Relaxed structures: R-3m RbTbS2(10-14) on P63/mmc WSe2(0001)

3 cells of RbTbS2(10-14) on 11 of WSe2(0001), with [20-2-1] along [5-4-10]; the film is strained by +0.2% and −5.0% in the plane and +1.1% along its normal. The learned potential PET-MAD placed the film on the substrate, for up to three pairs of terminations. DFT then relaxed up to 6 Å on each side of the interface, with the rest of the substrate held and the rest of the film rigid, and the same atoms of each slab alone.

The interface (21 Rb, 42 S, 88 Se, 21 Tb and 44 W atoms), relaxed in r2SCAN+rVV10:
216
Lattice="-1.6497 8.5719 0 -11.5476 -2.8573 0 0 0 60.48" pbc="T T F"
Se -9.892 -1.912 7.7
Se -11.541 0.946 7.7
Se -8.242 0.946 7.7
Se -4.943 0.946 7.7
Se -1.643 0.946 7.7
Se -9.892 3.803 7.7
Se -6.592 3.803 7.7
Se -3.293 3.803 7.7
Se -8.242 6.66 7.7
Se -4.943 6.66 7.7
Se -1.643 6.66 7.7
W -11.544 -0.959 9.364
W -8.245 -0.959 9.364
W -4.945 -0.959 9.364
W -9.894 1.898 9.364
W -6.595 1.898 9.364
W -3.296 1.898 9.364
W -11.544 4.755 9.364
W -8.245 4.755 9.364
W -4.945 4.755 9.364
W -1.646 4.755 9.364
W -3.296 7.613 9.364
Se -9.894 -1.912 11.024
Se -11.544 0.945 11.024
Se -8.245 0.945 11.024
Se -4.945 0.945 11.024
Se -1.646 0.945 11.024
Se -9.894 3.803 11.024
Se -6.595 3.802 11.024
Se -3.296 3.802 11.024
Se -8.245 6.66 11.024
Se -4.945 6.66 11.024
Se -1.646 6.66 11.024
Se -11.548 -0.952 14.34
Se -8.248 -0.952 14.34
Se -4.949 -0.952 14.34
Se -9.898 1.905 14.34
Se -6.599 1.905 14.34
Se -3.299 1.905 14.34
Se -11.548 4.762 14.34
Se -8.248 4.762 14.34
Se -4.949 4.762 14.34
Se -1.65 4.762 14.34
Se -3.299 7.619 14.34
W -9.898 -1.905 16.007
W -11.548 0.952 16.007
W -8.248 0.952 16.007
W -4.949 0.952 16.007
W -1.65 0.952 16.007
W -9.898 3.81 16.007
W -6.599 3.81 16.007
W -3.299 3.81 16.007
W -8.248 6.667 16.007
W -4.949 6.667 16.007
W -1.65 6.667 16.007
Se -11.548 -0.952 17.673
Se -8.248 -0.952 17.673
Se -4.949 -0.952 17.673
Se -9.898 1.905 17.673
Se -6.599 1.905 17.673
Se -3.299 1.905 17.673
Se -11.548 4.762 17.673
Se -8.248 4.762 17.673
Se -4.949 4.762 17.673
Se -1.65 4.762 17.673
Se -3.299 7.619 17.673
Se -9.898 -1.905 20.882
Se -11.548 0.952 20.882
Se -8.248 0.952 20.882
Se -4.949 0.952 20.882
Se -1.65 0.952 20.882
Se -9.898 3.81 20.882
Se -6.599 3.81 20.882
Se -3.299 3.81 20.882
Se -8.248 6.667 20.882
Se -4.949 6.667 20.882
Se -1.65 6.667 20.882
W -11.548 -0.952 22.548
W -8.248 -0.952 22.548
W -4.949 -0.952 22.548
W -9.898 1.905 22.548
W -6.599 1.905 22.548
W -3.299 1.905 22.548
W -11.548 4.762 22.548
W -8.248 4.762 22.548
W -4.949 4.762 22.548
W -1.65 4.762 22.548
W -3.299 7.619 22.548
Se -9.898 -1.905 24.215
Se -11.548 0.952 24.215
Se -8.248 0.952 24.215
Se -4.949 0.952 24.215
Se -1.65 0.952 24.215
Se -9.898 3.81 24.215
Se -6.599 3.81 24.215
Se -3.299 3.81 24.215
Se -8.248 6.667 24.215
Se -4.949 6.667 24.215
Se -1.65 6.667 24.215
Se -11.563 -0.946 27.491
Se -8.256 -0.947 27.477
Se -4.951 -0.939 27.494
Se -9.911 1.912 27.474
Se -6.601 1.918 27.491
Se -3.307 1.918 27.51
Se -11.559 4.771 27.476
Se -8.25 4.778 27.479
Se -4.956 4.78 27.502
Se -1.671 4.77 27.493
Se -3.309 7.633 27.499
W -9.903 -1.9 29.148
W -11.561 0.966 29.149
W -8.263 0.958 29.139
W -9.903 3.822 29.135
W -4.96 0.957 29.165
W -1.654 0.959 29.172
W -6.613 3.828 29.157
W -3.315 3.828 29.173
W -8.257 6.68 29.154
W -4.958 6.684 29.172
W -1.653 6.676 29.154
Se -11.538 -0.937 30.817
Se -8.259 -0.945 30.811
Se -4.966 -0.947 30.837
Se -9.907 1.922 30.803
Se -6.626 1.917 30.809
Se -3.312 1.916 30.833
Se -11.54 4.768 30.813
Se -8.267 4.778 30.82
Se -4.974 4.781 30.842
Se -1.656 4.776 30.832
Se -3.292 7.623 30.834
Rb -9.213 0.413 33.993
Rb -5.349 1.361 34.01
Rb -1.523 2.321 33.998
S -10.732 -2.61 34.083
S -6.867 -1.674 34.06
S -3.036 -0.723 34.078
S -11.567 2.409 34.515
S -7.72 3.348 34.517
S -3.858 4.305 34.534
Tb -10.057 4.731 34.482
Tb -6.202 5.666 34.481
Tb -2.359 6.635 34.491
S -10.057 4.686 37.134
S -6.21 5.635 37.135
S -2.358 6.591 37.142
Rb -10.746 -1.86 37.292
Rb -6.897 -0.909 37.28
Rb -3.048 0.044 37.288
Tb -11.571 2.355 37.286
Tb -7.722 3.306 37.285
Tb -3.873 4.26 37.292
S -9.247 1.045 37.528
S -5.397 1.998 37.53
S -1.547 2.951 37.53
S -11.595 2.461 40.075
S -7.746 3.414 40.075
S -3.897 4.366 40.075
Tb -9.279 1.121 40.32
Tb -5.43 2.073 40.32
Tb -1.581 3.026 40.32
Rb -10.103 5.407 40.32
Rb -6.254 6.36 40.32
Rb -2.404 7.312 40.32
S -10.812 -1.172 40.565
S -6.963 -0.22 40.565
S -3.113 0.733 40.565
S -9.33 1.168 43.103
S -5.481 2.12 43.103
S -1.631 3.072 43.103
Tb -10.863 -1.125 43.349
Tb -7.014 -0.173 43.349
Tb -3.165 0.779 43.349
Rb -11.687 3.161 43.349
Rb -7.837 4.114 43.349
Rb -3.988 5.066 43.349
S -10.196 6.106 43.594
S -6.347 7.059 43.594
S -2.498 8.011 43.594
S -10.914 -1.079 46.132
S -7.065 -0.126 46.132
S -3.216 0.826 46.132
Rb -9.421 1.868 46.378
Rb -5.572 2.82 46.378
Rb -1.723 3.772 46.378
Tb -10.248 6.153 46.378
Tb -6.399 7.105 46.378
Tb -2.549 8.058 46.378
S -11.78 3.86 46.623
S -7.931 4.813 46.623
S -4.082 5.765 46.623
S -10.273 6.214 49.164
S -6.423 7.167 49.164
S -2.574 8.119 49.164
Rb -10.974 -0.403 49.434
Rb -7.124 0.55 49.434
Rb -3.275 1.502 49.434
Tb -11.804 3.962 49.401
Tb -7.954 4.914 49.401
Tb -4.105 5.866 49.401
S -9.471 2.587 49.533
S -5.622 3.539 49.533
S -1.772 4.492 49.533
Tb -9.473 2.528 52.18
Tb -5.624 3.48 52.18
S -11.804 3.907 52.174
Tb -1.775 4.433 52.18
S -7.955 4.859 52.174
S -4.106 5.811 52.174
S -11.014 0.378 52.66
S -7.165 1.331 52.66
S -3.316 2.283 52.66
Rb -8.648 -1.699 52.769
Rb -4.799 -0.746 52.769
Rb -0.95 0.206 52.769

The strained slab of R-3m RbTbS2(10-14) alone (21 Rb, 42 S and 21 Tb atoms), relaxed in r2SCAN+rVV10:
84
Lattice="-1.6497 8.5719 0 -11.5476 -2.8573 0 0 0 32" pbc="T T F"
Rb -9.228 0.429 6.574
Rb -5.378 1.382 6.574
Rb -1.529 2.334 6.574
S -10.727 -2.6 6.683
S -6.878 -1.647 6.683
S -3.028 -0.695 6.683
S -11.574 2.43 7.166
S -7.725 3.382 7.166
S -3.876 4.335 7.166
Tb -10.062 4.766 7.163
Tb -6.212 5.718 7.163
Tb -2.363 6.671 7.163
S -10.065 4.712 9.804
S -6.216 5.665 9.804
S -2.367 6.617 9.804
Rb -10.753 -1.826 9.918
Rb -6.904 -0.874 9.918
Rb -3.055 0.079 9.918
Tb -11.578 2.375 9.943
Tb -7.728 3.327 9.943
Tb -3.879 4.28 9.943
S -9.254 1.072 10.173
S -5.405 2.025 10.173
S -1.556 2.977 10.173
S -11.601 2.481 12.725
S -7.752 3.433 12.725
S -3.903 4.386 12.725
Tb -9.286 1.14 12.97
Tb -5.436 2.093 12.97
Tb -1.587 3.045 12.97
Rb -10.109 5.427 12.97
Rb -6.26 6.379 12.97
Rb -2.41 7.332 12.97
S -10.818 -1.152 13.216
S -6.969 -0.2 13.216
S -3.119 0.753 13.216
S -9.336 1.187 15.754
S -5.487 2.14 15.754
S -1.638 3.092 15.754
Tb -10.87 -1.106 15.999
Tb -7.02 -0.153 15.999
Tb -3.171 0.799 15.999
Rb -11.693 3.181 15.999
Rb -7.844 4.133 15.999
Rb -3.994 5.086 15.999
S -10.202 6.126 16.244
S -6.353 7.078 16.244
S -2.504 8.031 16.244
S -10.92 -1.059 18.783
S -7.071 -0.106 18.783
S -3.222 0.846 18.783
Rb -9.428 1.887 19.028
Rb -5.578 2.84 19.028
Rb -1.729 3.792 19.028
Tb -10.254 6.172 19.028
Tb -6.405 7.125 19.028
Tb -2.556 8.077 19.028
S -11.786 3.88 19.273
S -7.937 4.832 19.273
S -4.088 5.785 19.273
S -10.279 6.234 21.814
S -6.43 7.186 21.814
S -2.58 8.139 21.814
Rb -10.98 -0.383 22.085
Rb -7.131 0.569 22.085
Rb -3.281 1.522 22.085
Tb -11.81 3.981 22.052
Tb -7.96 4.934 22.052
Tb -4.111 5.886 22.052
S -9.477 2.606 22.183
S -5.628 3.559 22.183
S -1.778 4.511 22.183
Tb -9.48 2.548 24.83
Tb -5.63 3.5 24.83
S -11.81 3.926 24.825
Tb -1.781 4.452 24.83
S -7.961 4.879 24.825
S -4.112 5.831 24.825
S -11.021 0.398 25.31
S -7.171 1.351 25.31
S -3.322 2.303 25.31
Rb -8.654 -1.679 25.419
Rb -4.805 -0.727 25.419
Rb -0.956 0.226 25.419
